Relaxed structures: amorphous SiO2/HfO2 with an oxide layer of 50% Eu and 50% Ga

Each slab has the added oxide between SiO2 below and HfO2 above. Learned potentials melted, quenched and relaxed it. DFT then relaxed only its middle, for up to 12 steps.

A slab (Eu4Ga4Hf24O108Si24), relaxed in r2SCAN:
164
Lattice="10.5 0 0 0 10.5 0 0 0 29" pbc="T T F"
O 4.816 9.271 5.228
O 5.303 1.534 5.354
O 7.318 10.379 5.439
O 2.946 6.941 5.451
O 1.127 8.597 5.542
O 5.71 4.229 5.655
Si 5.718 0.02 5.802
O 1.994 0.681 5.872
O 5.503 6.865 5.936
Si 4.252 7.87 5.944
O 0.053 6.23 6.018
Si 1.434 7.113 6.137
O 9.991 10.393 6.145
Si 5.011 2.874 6.236
O 3.381 3.003 6.202
O 7.854 5.862 6.154
O 0.699 2.908 6.312
O 8.59 2.023 6.429
Si 6.28 5.552 6.443
Si 1.025 9.971 6.371
Si 8.499 0.38 6.451
Si 2.096 2.129 6.628
Si 9.253 5.872 6.986
Si 9.8 2.844 7.159
O 5.594 0.103 7.425
O 3.852 8.416 7.411
O 9.397 4.352 7.525
O 5.571 2.79 7.781
O 1.685 7.072 7.757
O 1.512 9.627 7.901
O 8.112 10.235 7.894
O 6.005 5.307 8.044
O 2.183 1.842 8.232
O 9.069 6.907 8.25
Si 2.499 8.381 8.292
O 10.091 1.973 8.495
Si 6.66 10.375 8.607
Si 5.738 3.947 8.92
Si 1.01 1.782 9.345
O 6.403 8.971 9.408
O 4.296 4.363 9.672
O 6.576 0.966 9.846
Si 9.309 7.338 9.773
O 9.651 8.935 9.794
O 2.551 8.309 9.88
O 6.837 3.876 10.081
O 5.131 6.824 10.072
O 1.102 0.297 10.179
O 0.217 6.631 10.322
O 1.453 2.861 10.446
O 7.892 7.088 10.525
Si 6.376 7.785 10.544
Si 4.259 5.631 10.744
Si 1.608 7.337 10.851
Si 10.455 9.758 10.915
O 2.755 6.203 11.198
O 4.53 0.291 11.424
Si 5.992 1.023 11.376
Ga 2.7 0.153 11.633
Si 6.393 3.979 11.671
O 0.893 8.617 11.695
O 9.561 0.158 11.83
O 5.752 2.518 11.918
O 5.201 5.06 11.967
Si 1.253 2.901 12.091
O 10.157 3.184 12.148
O 6.03 8.173 12.054
O 1.636 1.34 12.541
O 7.71 4.271 12.503
O 6.825 0.306 12.611
O 2.145 3.842 12.989
O 2.932 9.456 12.981
Si 9.031 3.641 13.227
Ga 8.598 0.589 13.336
Eu 5.061 9.445 13.459
O 8.6 2.285 13.984
O 9.651 4.875 14.039
O 9.509 10.021 14.529
Eu 1.352 10.347 14.454
O 1.442 6.305 14.787
Eu 2.476 3.934 15.197
Si 10.459 5.717 15.17
O 2.109 1.62 15.411
O 3.878 9.81 15.478
O 9.491 6.948 15.568
O 4.363 2.85 16.152
O 0.426 4.507 16.2
Hf 9.349 8.799 16.206
Eu 2.685 7.364 16.334
O 0.983 9.18 16.349
O 3.829 5.455 16.352
Hf 3.686 1.023 16.501
O 7.552 9.252 16.811
Hf 4.523 4.131 17.735
O 5.21 0.575 17.9
O 1.68 6.213 17.929
O 6.272 3.013 17.967
O 2.459 3.507 18.005
O 9.809 0.364 18.053
O 2.493 0.619 18.114
O 9.384 3.1 18.075
O 6.101 5.506 18.14
O 9.819 8.288 18.085
Hf 0.561 4.397 18.271
O 9.335 5.604 18.262
O 2.821 8.519 18.486
Hf 0.823 9.641 18.526
Hf 7.783 4.235 18.606
Ga 7.248 9.401 18.587
O 5.521 8.518 18.837
Ga 4.176 9.753 18.793
Hf 9.504 1.666 19.523
Hf 5.948 1.76 19.561
O 4.289 2.975 19.617
Hf 9.522 7.033 19.646
Hf 2.464 2 19.665
Hf 6.041 6.767 19.678
Hf 2.269 6.901 19.702
O 7.765 7.987 19.695
O 7.525 0.296 19.819
O 0.683 2.908 19.76
O 7.727 2.8 20.007
O 4.13 6.009 20.004
O 0.743 8.204 20.037
O 0.793 0.427 20.142
O 0.708 5.575 20.139
O 4.156 0.419 20.212
O 7.678 5.546 20.201
O 2.442 1.558 21.771
O 5.938 1.554 21.772
O 9.443 1.553 21.777
O 2.445 6.808 21.779
O 5.94 6.804 21.781
O 9.44 6.804 21.781
O 2.437 4.281 21.973
O 5.939 4.28 21.973
O 9.443 4.277 21.972
O 2.438 9.532 21.976
O 5.941 9.527 21.971
O 9.44 9.528 21.968
Hf 0.689 0.144 22.258
Hf 4.191 0.142 22.259
Hf 7.689 0.143 22.258
Hf 0.69 5.392 22.266
Hf 4.189 5.394 22.266
Hf 7.692 5.394 22.264
Hf 2.439 2.805 23.358
Hf 5.938 2.807 23.356
Hf 9.44 2.807 23.359
Hf 2.439 8.058 23.363
Hf 5.941 8.056 23.363
Hf 9.44 8.06 23.36
O 0.697 1.512 23.731
O 4.191 1.512 23.73
O 7.683 1.515 23.728
O 0.696 6.764 23.735
O 4.19 6.761 23.741
O 7.692 6.764 23.737
O 0.688 3.952 23.791
O 4.186 3.952 23.787
O 7.691 3.954 23.784
O 0.686 9.205 23.785
O 4.191 9.201 23.784
O 7.691 9.205 23.784

A slab (Eu4Ga4Hf24O108Si24), relaxed in r2SCAN:
164
Lattice="10.5 0 0 0 10.5 0 0 0 28" pbc="T T F"
O 3.835 1.949 5.007
O 5.42 7.312 5.005
O 4.566 9.791 5.089
O 7.179 9.641 5.167
O 4.214 4.76 5.253
O 2.009 0.063 5.44
O 2.869 7.014 5.544
O 0.617 8.298 5.497
O 9.753 10.49 5.498
Si 3.579 0.453 5.649
O 0.619 5.64 5.633
Si 5.799 8.831 5.572
Si 4.319 6.324 5.749
O 7.817 1.751 5.856
Si 3.627 3.347 5.852
Si 8.202 0.136 5.979
O 2.006 3.444 6.03
Si 0.658 9.84 5.995
O 9.778 3.491 6.141
Si 1.352 7.005 6.093
Si 0.667 4.243 6.463
Si 8.435 2.931 6.84
O 3.978 0.544 7.228
O 4.425 3.103 7.248
O 5.976 8.555 7.164
O 7.401 4.099 7.363
O 4.625 6.351 7.351
O 0.725 9.852 7.604
O 8.092 10.269 7.573
O 1.272 7.04 7.726
Si 4.677 1.736 8.086
O 0.771 4.534 8.061
O 8.822 2.155 8.207
Si 5.634 7.336 8.177
O 6.238 1.427 8.411
Si 7.788 0.97 8.622
O 6.863 6.361 8.627
Si 7.089 4.775 8.847
Si 1.297 5.858 8.869
Si 0.859 9.314 9.098
O 2.332 8.759 9.43
O 3.935 1.738 9.52
O 2.749 6.13 9.549
O 4.816 7.833 9.497
O 10.144 8.295 9.489
O 5.726 4.389 9.72
O 8.375 4.428 9.68
Si 3.309 7.604 10.039
O 0.542 0.024 10.118
O 8.337 0.614 10.101
O 0.308 5.937 10.193
Si 10.124 7.332 10.779
Si 9.782 0.672 10.852
Si 3.92 1.81 11.14
O 10.453 2.142 11.157
Si 5.414 4.332 11.334
O 8.684 6.931 11.278
Eu 9.346 4.158 11.512
O 2.534 2.577 11.551
O 5.162 2.742 11.639
O 3.187 7.784 11.648
O 3.929 0.381 11.876
O 4.218 5.179 11.993
O 0.541 7.971 11.978
O 6.838 4.749 12.113
O 9.385 0.134 12.333
Si 1.175 2.266 12.35
O 8.117 2.542 12.697
Ga 7.67 6.411 12.672
Si 1.982 7.721 12.731
O 6.935 0.042 13.084
O 0.579 3.551 13.078
O 1.32 0.909 13.242
Si 8.207 0.993 13.166
O 6.409 7.5 13.249
Ga 3.155 0.131 13.489
O 8.888 5.234 13.497
O 1.894 6.305 13.477
Ga 3.624 5.393 13.766
O 2.208 8.933 13.852
Hf 7.216 3.859 14.136
Hf 6.626 9.059 14.338
O 5.452 4.907 14.446
O 8.925 1.004 14.641
O 6.401 2.106 14.718
O 4.66 9.822 14.71
O 3.363 1.456 14.828
O 8.612 8.744 14.832
Eu 0.053 9.954 14.801
O 2.625 4.345 14.936
Eu 0.368 4.86 14.922
O 4.121 6.832 15.048
Si 5.674 6.217 15.528
O 7.393 5.69 15.587
O 8.541 3.467 15.65
Hf 5.095 1.173 15.896
Ga 2.612 2.817 15.883
O 6.123 7.822 15.978
Hf 3.439 8.573 16.092
Hf 8.236 1.522 16.484
O 0.904 2.991 16.536
O 0.135 6.466 16.49
O 1.57 9.314 16.524
O 6.79 10.466 16.622
Eu 8.302 7.588 16.739
O 9.787 0.286 16.984
O 5.564 5.458 17.013
O 3.887 2.314 17.142
O 6.431 2.648 17.126
O 4.244 10.106 17.234
Hf 7.579 4.431 17.317
O 3.749 7.547 17.725
O 8.891 2.787 18.031
O 8.741 5.748 18.142
O 9.548 8.343 18.334
Hf 0.516 9.684 18.303
Hf 5.723 9.762 18.447
Hf 0.299 2.787 18.457
Hf 0.143 6.452 18.482
Hf 5.08 2.987 18.654
Hf 4.769 6.186 18.683
O 3.819 4.51 18.891
O 6.377 7.949 18.945
O 1.158 1.041 19.001
O 0.944 4.595 18.978
O 6.146 1.063 19.095
O 6.45 4.478 19.074
O 1.396 7.985 19.058
O 0.004 2.779 20.675
O 5.25 2.795 20.674
O 0.008 6.282 20.677
O 5.253 6.285 20.674
O 0.001 9.788 20.67
O 5.252 9.783 20.667
O 2.529 2.789 20.874
O 7.778 2.789 20.869
O 2.531 6.286 20.87
O 7.783 6.283 20.864
O 2.529 9.788 20.862
O 7.775 9.784 20.873
Hf 1.413 1.037 21.156
Hf 6.666 1.037 21.156
Hf 1.416 4.537 21.162
Hf 6.662 4.537 21.159
Hf 1.416 8.037 21.154
Hf 6.665 8.032 21.155
Hf 3.999 2.788 22.26
Hf 9.25 2.784 22.258
Hf 4.001 6.287 22.26
Hf 9.249 6.283 22.257
Hf 3.999 9.787 22.25
Hf 9.252 9.784 22.255
O 0.043 1.032 22.629
O 5.292 1.038 22.622
O 0.042 4.532 22.631
O 5.293 4.54 22.634
O 0.043 8.039 22.624
O 5.293 8.037 22.627
O 2.852 1.035 22.681
O 8.103 1.038 22.683
O 2.852 4.54 22.691
O 8.101 4.537 22.686
O 2.852 8.041 22.681
O 8.103 8.03 22.683

A slab (Eu4Ga4Hf24O108Si24), relaxed in r2SCAN:
164
Lattice="10.5 0 0 0 10.5 0 0 0 29" pbc="T T F"
O 3.696 0.195 5.301
O 1.957 2.213 5.339
O 0.95 10.071 5.388
O 6.264 9.827 5.502
O 7.103 7.134 5.675
O 8.821 9.131 5.684
Si 2.177 0.62 5.762
O 6.562 4.452 5.769
O 9.173 5.46 5.765
O 1.336 4.87 5.856
O 0.394 7.495 6.016
O 3.919 3.954 6.114
Si 7.304 8.705 6.13
Si 5.102 0.3 6.158
Si 2.313 3.588 6.205
Si 7.601 5.665 6.212
Si 10.387 9.056 6.172
O 5.554 1.892 6.278
Si 0.138 5.901 6.366
Si 5.445 3.518 6.572
O 2.238 0.575 7.37
O 4.855 10.169 7.642
O 6.982 8.707 7.743
O 10.259 9.547 7.715
O 2.057 3.175 7.753
O 7.612 5.646 7.834
O 0.058 5.784 7.981
O 5.776 3.847 8.162
Si 1.889 1.726 8.438
O 4.657 7.613 8.547
Si 5.565 8.991 8.508
O 0.335 1.472 8.834
O 2.125 6.954 8.916
Si 6.919 4.729 8.966
Si 10.296 10.442 9.044
Si 0.795 6.156 9.375
Si 3.368 7.776 9.466
O 3.161 9.34 9.562
O 8.009 3.811 9.694
O 8.78 10.391 9.722
O 2.645 1.338 9.847
O 6.164 9.476 9.956
O 6.113 5.621 10.093
O 0.808 9.811 10.137
O 10.343 7.103 10.258
O 1.314 4.984 10.402
Si 2.292 10.363 10.532
Si 7.653 9.639 10.629
O 3.975 7.204 10.873
O 3.862 4.625 11.085
O 8.156 8.176 11.107
Si 4.95 5.855 11.184
Si 8.424 3.989 11.265
O 8.62 5.58 11.507
Si 9.251 7.046 11.45
O 9.733 3.147 11.581
Si 2.349 4.888 11.653
O 3.005 9.954 11.94
O 7.363 10.474 12.026
O 7.138 3.56 12.16
O 1.016 0.846 12.264
O 2.046 3.625 12.686
O 2.404 6.114 12.724
O 5.275 6.199 12.714
O 5.078 1.063 12.782
Ga 10.143 1.843 12.765
O 9.897 7.314 12.916
Eu 3.528 8.103 13.079
Si 6.138 10.404 13.113
Eu 2.768 1.102 13.483
O 5.768 8.846 13.452
Hf 6.846 2.527 13.75
O 8.76 1.865 13.957
O 0.015 4.932 14.028
Si 1.28 3.927 14.151
Si 10.194 6.529 14.31
Eu 4.088 5.209 14.409
O 0.737 2.418 14.479
O 6.609 0.557 14.579
O 5.121 3.239 14.605
O 2.617 9.737 14.743
Ga 6.686 8.054 14.946
O 0.886 7.308 15.055
O 8.888 6.457 15.248
O 2.306 4.315 15.268
O 3.674 7.233 15.306
O 7.489 3.496 15.438
O 6.356 6.38 15.62
O 7.958 9.071 15.807
Eu 9.511 2.681 16.05
Hf 2.071 8.425 16.097
O 5.417 8.868 16.299
Hf 5.757 3.486 16.512
Hf 6.7 10.399 16.5
O 4.515 4.998 16.783
O 5.245 1.651 17.032
Hf 8.216 5.984 17.022
Hf 4.92 6.977 17.047
O 8.078 1.303 17.245
O 9.67 4.54 17.386
O 0.85 9.121 17.544
O 7.016 4.364 17.827
O 3.191 7.75 17.791
O 9.744 6.944 18.058
O 6.767 7.218 18.097
O 10.379 1.469 18.21
O 3.199 0.047 18.562
O 6.146 10.204 18.572
Ga 4.789 0.967 18.693
Si 8.833 1.128 18.7
Ga 1.472 0.862 19.006
O 1.779 4.798 19.032
Hf 10.394 5.386 19.146
O 8.734 10.038 19.105
Hf 10.265 8.639 19.188
Hf 2.929 8.681 19.51
O 5.023 4.908 19.64
Hf 6.827 8.601 19.553
O 8.176 2.135 19.806
Hf 6.876 4.083 19.8
O 4.912 2.357 19.887
Hf 3.292 4.028 19.903
O 8.608 4.88 19.852
O 1.327 7.329 19.911
O 1.943 2.32 19.959
O 4.895 8.056 19.97
O 1.256 9.812 19.993
O 8.533 7.724 20.08
O 3.223 0.562 21.578
O 6.728 0.562 21.578
O 10.227 0.562 21.579
O 3.231 5.813 21.578
O 6.733 5.812 21.575
O 10.228 5.811 21.577
O 3.232 3.09 21.778
O 6.734 3.091 21.775
O 10.231 3.09 21.776
O 3.231 8.341 21.772
O 6.729 8.34 21.77
O 10.231 8.34 21.772
Hf 1.48 1.978 22.064
Hf 4.983 1.98 22.062
Hf 8.481 1.977 22.064
Hf 1.481 7.229 22.059
Hf 4.98 7.228 22.058
Hf 8.48 7.228 22.057
Hf 3.232 4.564 23.165
Hf 6.734 4.567 23.162
Hf 10.231 4.564 23.164
Hf 3.229 9.816 23.163
Hf 6.729 9.813 23.162
Hf 10.229 9.814 23.163
O 1.478 0.61 23.537
O 4.978 0.611 23.534
O 8.479 0.611 23.539
O 1.482 5.859 23.533
O 4.983 5.86 23.532
O 8.481 5.863 23.535
O 1.48 3.418 23.592
O 4.984 3.42 23.589
O 8.482 3.421 23.589
O 1.48 8.669 23.585
O 4.981 8.668 23.585
O 8.478 8.67 23.582

A slab (Eu4Ga4Hf24O108Si24), relaxed in r2SCAN:
164
Lattice="10.5 0 0 0 10.5 0 0 0 29" pbc="T T F"
O 6.327 1.685 5.533
O 8.274 3.358 5.452
O 5.627 4.313 5.767
O 10.084 5.055 5.861
O 4.597 10.316 5.893
O 1.891 0.118 5.992
Si 6.782 3.162 6.024
O 0.167 2.249 6.166
Si 9.652 3.538 6.308
O 1.067 7.062 6.314
O 9.02 7.674 6.333
O 9.786 10.264 6.293
O 7.184 9.766 6.395
Si 5.993 0.391 6.461
O 3.271 8.268 6.533
O 3.303 5.57 6.608
Si 3.222 9.884 6.613
Si 0.534 0.724 6.695
Si 10.114 6.482 6.671
Si 8.67 9.215 6.824
Si 4.653 4.762 7.033
Si 2.508 6.942 7.025
O 6.888 3.154 7.652
O 4.352 3.371 7.869
O 9.363 3.619 7.891
O 5.704 0.952 7.985
O 5.41 5.811 7.999
O 3.261 10.345 8.165
O 0.81 0.624 8.325
O 9.987 6.098 8.263
O 8.748 9.251 8.445
Si 5.638 2.513 8.458
O 2.224 7.022 8.618
Si 9.175 4.836 8.93
O 6.569 7.898 8.943
Si 2.168 0.381 9.215
O 7.698 5.417 9.194
Si 6.348 6.304 9.199
Si 7.855 8.625 9.668
O 2.815 1.754 9.887
O 5.888 2.87 9.988
O 1.405 5.142 10.015
Si 1.817 6.692 10.103
O 9.586 4.219 10.36
O 5.524 5.975 10.591
O 0.679 7.754 10.567
O 2.052 9.924 10.568
O 7.57 9.877 10.607
O 8.337 7.511 10.771
O 8.149 1.81 11.038
Si 0.494 4.351 11.084
O 3.103 6.767 11.098
O 10.052 10.242 11.159
Si 6.558 2.142 11.276
Si 2.815 2.658 11.264
O 3.648 4.095 11.289
Si 0.76 9.191 11.316
O 5.706 0.788 11.423
Si 8.547 0.299 11.519
O 1.233 2.983 11.496
Si 4.225 5.626 11.495
O 0.41 5.353 12.331
Si 7.882 7.353 12.361
Eu 4.444 9.985 12.411
O 3.411 1.781 12.503
O 6.348 3.018 12.633
O 6.44 8.145 12.647
O 7.692 5.866 12.867
O 1.082 8.859 12.885
O 8.329 0.217 13.101
O 4.431 5.897 13.111
O 9.116 8.07 13.185
Ga 4.822 2.469 13.577
Si 0.432 5.131 13.916
Ga 5.468 7.267 14.008
Si 0.017 8.162 13.96
O 5.367 0.758 14.129
O 4.455 8.776 14.346
Ga 7.355 0.881 14.43
O 9.716 4.237 14.429
O 1.764 4.405 14.481
O 0.416 6.654 14.522
Eu 7.421 4.617 14.652
O 4.724 3.739 14.827
Ga 3.481 5.035 14.755
O 0.484 1.326 15.326
O 7.505 2.42 15.384
O 0.096 8.891 15.372
O 6.232 6.502 15.45
O 3.306 6.441 15.831
Hf 4.962 10.031 15.871
O 7.003 10.444 15.988
O 3.195 0.445 16.17
Eu 0.124 3.18 16.229
O 8.482 5.691 16.401
Hf 0.998 10.388 16.429
Eu 0.073 6.998 17.12
O 5.245 8.543 17.315
Hf 7.127 1.673 17.363
O 2.18 3.205 17.384
Hf 7.101 6.707 17.374
O 2.028 8.565 17.394
O 5.635 3.054 17.534
O 5.266 0.643 17.603
O 8.871 2.691 17.609
Hf 3.627 7.107 17.636
O 8.669 7.93 17.646
O 9.941 10.279 17.679
Hf 3.498 1.659 17.95
O 0.004 4.935 18.076
O 5.17 5.913 18.116
O 1.71 0.712 18.237
O 2.255 6.047 18.553
O 7.354 0.215 18.861
O 7.466 5.343 18.858
Hf 8.882 9.36 19.031
Hf 8.975 3.979 19.101
Hf 1.796 4.216 19.056
Hf 5.666 4.229 19.101
Hf 5.54 9.659 19.123
Hf 2.091 9.508 19.216
O 3.78 0.284 19.466
O 3.716 3.22 19.505
O 3.749 8.255 19.534
O 7.205 2.933 19.631
O 7.046 8.265 19.583
O 0.249 8.435 19.578
O 0.231 3.057 19.702
O 1.964 4.212 21.241
O 5.465 4.216 21.242
O 8.956 4.216 21.243
O 1.963 9.461 21.236
O 5.465 9.464 21.238
O 8.955 9.465 21.237
O 1.967 1.686 21.432
O 5.468 1.688 21.437
O 8.966 1.689 21.435
O 1.966 6.935 21.434
O 5.466 6.937 21.438
O 8.965 6.938 21.435
Hf 0.217 2.801 21.723
Hf 3.717 2.801 21.723
Hf 7.216 2.806 21.726
Hf 0.217 8.049 21.719
Hf 3.718 8.05 21.72
Hf 7.216 8.055 21.723
Hf 1.967 0.213 22.819
Hf 5.467 0.215 22.823
Hf 8.965 0.216 22.821
Hf 1.966 5.464 22.823
Hf 5.467 5.465 22.827
Hf 8.965 5.466 22.826
O 0.218 1.361 23.248
O 3.716 1.36 23.249
O 7.217 1.363 23.249
O 0.215 4.17 23.194
O 3.716 4.17 23.197
O 7.214 4.172 23.205
O 0.217 6.612 23.249
O 0.214 9.42 23.189
O 3.715 9.419 23.191
O 7.214 9.421 23.199
O 3.716 6.612 23.251
O 7.217 6.614 23.252

A slab (Eu4Ga4Hf24O108Si24), relaxed in r2SCAN:
164
Lattice="10.5 0 0 0 10.5 0 0 0 29" pbc="T T F"
O 10.432 10.447 5.109
O 2.629 0.649 5.209
O 0.204 5.222 5.207
O 7.85 9.579 5.232
O 2.8 4.302 5.326
O 0.784 2.546 5.387
O 5.471 4.987 5.438
O 8.093 5.905 5.397
O 6.049 7.687 5.591
O 9.876 7.841 5.56
O 5.212 10.276 5.605
Si 1.084 0.961 5.69
Si 1.238 4.073 5.788
Si 9.383 9.387 5.802
O 4.524 2.376 5.922
Si 6.55 6.152 5.905
Si 9.622 6.257 5.907
Si 4.257 4.004 6.021
Si 6.425 9.243 5.989
Si 4.026 0.804 6.078
O 1.032 0.646 7.278
O 1.184 4.244 7.4
O 9.28 9.691 7.407
O 6.723 6.075 7.499
O 9.85 6.064 7.526
O 3.598 0.367 7.611
O 4.113 4.438 7.579
O 6.734 9.429 7.592
Si 2.177 0.593 8.4
O 7.815 1.216 8.446
Si 0.467 5.274 8.42
Si 8.024 10.09 8.355
O 5.628 2.714 8.725
Si 4.743 4.015 8.978
O 1.626 6.247 9.04
Si 6.745 6.248 9.093
O 2.306 1.994 9.18
O 7.997 3.571 9.3
Si 7.066 2.258 9.441
O 1.777 9.972 9.473
O 6.217 7.646 9.627
O 10.342 4.536 9.673
O 5.614 5.202 9.682
O 8.167 6.022 9.813
O 7.903 9.563 9.892
O 3.637 3.924 10.186
Si 8.827 4.59 10.21
Si 1.93 6.817 10.514
Si 2.691 2.623 10.605
O 3.489 7.411 10.551
Si 6.821 8.667 10.749
O 0.876 8.01 10.864
O 6.927 1.873 10.972
Si 1.357 9.555 10.974
O 5.346 9.296 11.252
O 1.425 3.065 11.439
O 3.63 1.645 11.493
O 0.224 10.453 11.649
Si 3.978 8.567 11.654
O 8.89 4.329 11.792
O 1.901 5.792 11.761
O 2.726 9.567 11.87
Eu 4.611 5.348 11.991
O 7.502 7.994 12.001
O 6.654 4.944 12.477
Eu 7.606 2.239 13.021
O 4.046 7.598 13.009
Si 10.071 0.35 13.107
Si 3.93 2.043 13.065
O 3.976 3.652 13.129
Si 8.188 5.281 13.114
O 9.474 6.434 13.149
O 8.483 0.03 13.207
O 10.065 1.956 13.226
Ga 1.143 2.881 13.198
Ga 0.777 6.044 13.215
O 5.256 1.307 13.577
O 2.501 1.651 13.927
Eu 8.355 8.356 13.97
O 8.634 4.082 14.19
O 0.91 4.43 14.165
O 1.64 7.302 14.225
O 0.368 10.07 14.276
O 7.346 6.12 14.504
Si 3.154 7.774 14.461
O 6.24 8.627 14.554
O 3.286 9.356 14.882
Ga 1.912 0.119 15.102
Eu 5.581 0.085 15.431
O 7.033 2.488 15.391
O 3.964 6.703 15.429
Ga 7.272 4.347 15.508
Hf 5.96 7.207 15.868
Hf 0.073 4.215 16.046
O 10.169 2.319 16.269
O 7.638 0.146 16.422
O 7.936 7.775 16.54
O 1.966 0.873 16.767
O 1.836 4.022 16.876
O 8.668 4.225 16.916
O 6.495 5.443 16.865
O 4.685 1.228 17.039
Hf 8.322 2.028 17.005
O 10.438 6.098 17.027
O 4.269 4.124 17.187
O 5.396 8.514 17.201
O 10.487 9.326 17.341
Hf 2.938 5.723 17.431
O 2.628 7.735 17.541
Hf 3.167 2.467 17.587
Hf 8.45 6.165 17.704
Hf 8.503 9.408 17.788
Hf 0.739 0.531 18.446
O 9.256 0.822 18.392
O 6.909 2.63 18.352
Hf 0.72 7.691 18.533
O 4.484 6.115 18.644
Hf 5.674 4.354 18.719
O 9.172 7.686 18.807
Hf 4.257 8.215 18.825
Hf 5.589 0.981 18.904
O 1.799 2.154 19.044
O 1.739 5.976 19.061
O 4.224 10.104 19.078
O 4.438 2.626 19.218
O 1.612 9.408 19.244
O 7.1 9.919 19.172
O 7.327 5.681 19.274
O 5.547 7.941 20.528
O 0.448 0.622 20.795
O 5.658 4.497 20.753
O 0.483 7.658 20.795
O 5.788 0.792 20.941
O 0.563 4.251 20.89
O 3.054 4.295 20.944
O 2.977 7.757 20.884
O 2.994 0.639 21.03
Hf 2.154 2.503 21.171
O 8.249 3.996 21.233
Hf 1.947 5.958 21.19
Hf 6.98 9.452 21.177
Hf 1.865 9.454 21.254
Hf 7.19 5.822 21.361
O 8.225 7.848 21.404
O 8.299 0.364 21.829
Hf 7.101 2.301 22.319
Hf 4.464 7.73 22.299
Hf 9.828 4.181 22.418
Hf 4.583 4.431 22.453
Hf 9.886 7.523 22.455
Hf 4.516 0.544 22.551
Hf 10.061 0.844 22.55
O 3.74 2.508 22.622
O 0.824 2.507 22.697
O 5.812 6.26 22.735
O 5.759 9.267 22.747
O 0.633 5.934 22.759
O 3.32 6.048 22.788
O 8.693 5.874 22.878
O 0.232 9.418 22.903
O 3.209 9.391 22.86
O 6.272 3.787 23.239
O 8.911 2.454 23.259
O 6.041 1.234 23.559

A slab (Eu4Ga4Hf24O108Si24), relaxed in r2SCAN:
164
Lattice="10.5 0 0 0 10.5 0 0 0 29" pbc="T T F"
O 8.019 7.15 5.292
O 6.321 9.27 5.397
O 5.318 6.712 5.543
O 8.17 0.663 5.747
O 4.869 4.063 5.684
O 5.598 1.404 5.919
O 0.346 6.641 5.939
Si 6.573 7.713 5.87
O 3.066 2.214 6.097
Si 6.651 0.181 6.184
O 2.818 5.676 6.19
O 0.367 1.914 6.335
Si 4.449 5.534 6.284
Si 9.285 6.987 6.33
Si 4.62 2.615 6.417
O 8.524 3.012 6.516
Si 9.27 1.555 6.612
O 1.88 10.378 6.662
Si 1.857 1.486 6.894
Si 1.638 6.504 6.941
O 9.398 8.479 6.983
O 8.886 5.684 7.213
O 2.342 7.92 7.261
O 6.735 7.722 7.489
Si 8.494 4.187 7.629
O 6.513 10.289 7.782
O 9.37 0.597 7.935
O 4.791 5.529 7.879
Si 1.972 9.331 7.895
O 4.869 2.918 8.018
Si 9.541 9.507 8.239
O 7.057 4.287 8.329
O 1.124 5.967 8.407
O 2.27 1.735 8.482
Si 6.81 8.898 8.599
O 9.59 3.572 8.657
Si 5.484 4.293 8.674
O 0.569 9.319 8.732
O 3.149 9.835 8.887
O 8.333 9.007 9.207
Si 3.112 0.819 9.507
O 5.825 8.821 9.865
O 4.64 1.181 9.991
Si 1.153 5.928 10.037
Si 9.993 3.564 10.231
O 5.168 4.256 10.257
O 0.921 4.351 10.374
O 10.426 6.828 10.616
O 10.094 2.039 10.784
O 2.482 6.438 10.857
O 2.573 0.806 11.071
O 8.88 4.403 11.095
Si 5.995 9.155 11.434
Si 4.128 1.023 11.57
Ga 9.194 6.064 11.639
Si 4.956 3.92 11.826
O 7.393 9.777 11.912
O 5.827 7.684 12.137
O 4.886 10.177 12.123
O 4.358 2.46 12.25
Si 10.288 1.764 12.388
Si 2.892 6.264 12.439
O 3.994 5.051 12.471
O 6.4 3.896 12.564
O 0.559 0.368 12.794
O 0.678 2.996 12.868
O 8.358 7.042 12.867
O 8.827 1.644 13.091
O 1.556 5.705 13.294
Si 6.823 7.284 13.343
O 3.249 7.513 13.397
Hf 7.766 0.128 13.678
O 3.071 0.218 14.011
Ga 1.52 4.016 14.009
Si 6.851 4.394 14.023
Si 1.482 0.181 14.116
O 6.319 5.942 14.085
O 8.443 4.332 14.234
O 6.829 8.519 14.425
O 6.313 0.781 14.774
O 3.08 3.68 14.961
O 0.904 9.398 14.976
Eu 4.681 9.601 15.033
Eu 1.707 7.323 15.101
O 1.027 1.354 15.211
O 8.931 10.093 15.168
O 6.11 3.685 15.295
O 10.157 6.524 15.624
O 0.639 3.911 15.702
Hf 9.306 4.713 15.93
Hf 4.5 4.635 16.147
Eu 8.55 7.952 16.063
O 3.171 8.565 16.317
O 5.145 6.576 16.435
Hf 10.347 0.097 16.512
Hf 2.091 2.628 16.512
Eu 6.703 1.757 16.837
O 7.863 5.901 16.793
O 2.664 5.667 16.969
O 4.052 2.808 17.169
O 8.65 3.346 17.253
O 5.354 10.384 17.271
Ga 3.629 7.257 17.482
O 10.088 8.918 17.504
O 8.626 0.552 17.634
O 1.377 0.988 17.663
O 5.354 4.69 17.951
O 1.53 3.481 18.233
Hf 6.497 6.351 18.157
O 7.595 8.169 18.181
O 1.968 7.413 18.706
O 4.936 7.674 18.778
Hf 1.66 5.377 18.914
Hf 8.671 9.625 19.015
O 6.668 2.564 19.054
Hf 5.112 9.608 19.052
Hf 4.77 3.327 19.324
Hf 8.541 3.569 19.258
Hf 1.372 1.829 19.492
Ga 1.627 9.001 19.465
O 10.297 5.11 19.632
O 3.208 9.992 19.643
O 9.993 2.315 19.678
O 7.167 5.208 19.693
O 0.142 10.161 19.723
O 3.348 2.101 19.767
O 3.382 4.962 19.774
O 6.872 10.255 19.755
O 1.609 3.722 21.37
O 5.104 3.724 21.372
O 8.614 3.726 21.372
O 1.604 8.973 21.364
O 5.114 8.974 21.366
O 8.609 8.976 21.365
O 1.613 1.001 21.553
O 5.107 1.002 21.558
O 8.61 1.001 21.558
O 1.61 6.247 21.562
O 5.109 6.25 21.56
O 8.607 6.25 21.561
Hf 3.359 10.384 21.844
Hf 6.859 10.384 21.846
Hf 10.361 10.382 21.845
Hf 3.359 5.131 21.855
Hf 6.858 5.134 21.852
Hf 10.359 5.131 21.855
Hf 1.609 7.717 22.949
Hf 5.11 7.718 22.949
Hf 8.609 7.721 22.95
Hf 1.612 2.466 22.951
Hf 5.108 2.467 22.953
Hf 8.612 2.467 22.951
O 3.355 3.757 23.328
O 6.859 3.76 23.323
O 10.364 3.76 23.329
O 3.357 9.008 23.312
O 6.861 9.013 23.321
O 10.358 9.011 23.32
O 3.359 1.314 23.378
O 6.859 1.32 23.374
O 10.363 1.317 23.371
O 3.361 6.567 23.381
O 6.858 6.571 23.378
O 10.357 6.57 23.378
